Relaxed surfaces of Y (P63/mmc)

Miller indices refer to the conventional cell with roughly a = 3.7 Å, c = 5.8 Å. A slab's termination, or an adsorbate's site, needn't be the most stable one. Unless it was free, the lattice is the bulk crystal's, which may come from another functional.

A (0001) slab with S added as an adsorbate (SY12, net moment 5.9 μB), relaxed in RPBE with the first 6 atoms held:
13
Lattice="0 6.3736 0 -5.5197 3.1868 0 0 0 24.0665" pbc="T T F"
Y -1.84 1.062 6.489
Y -3.68 4.249 6.489
Y 0 4.249 6.489
Y -3.68 2.125 9.287
Y 0 2.125 9.287
Y -1.84 5.311 9.287
Y -1.832 1.058 12.25
Y -3.688 4.245 12.25
Y 0 4.258 12.25
Y 0 2.05 15.115
Y -3.744 2.162 15.115
Y -1.775 5.349 15.115
S 0 0 16.842

A (0001) slab with S added as an adsorbate (SY12, net moment 5.7 μB), relaxed in RPBE with the first 6 atoms held:
13
Lattice="0 6.3736 0 -5.5197 3.1868 0 0 0 24.0665" pbc="T T F"
Y -1.84 1.062 6.489
Y -3.68 4.249 6.489
Y 0 4.249 6.489
Y -3.68 2.125 9.287
Y 0 2.125 9.287
Y -1.84 5.311 9.287
Y -1.84 1.062 12.171
Y -3.68 4.249 12.286
Y 0 4.249 12.286
Y -3.589 2.072 15.102
Y -0.091 2.071 15.102
Y -1.839 5.417 15.102
S -1.84 1.062 16.87
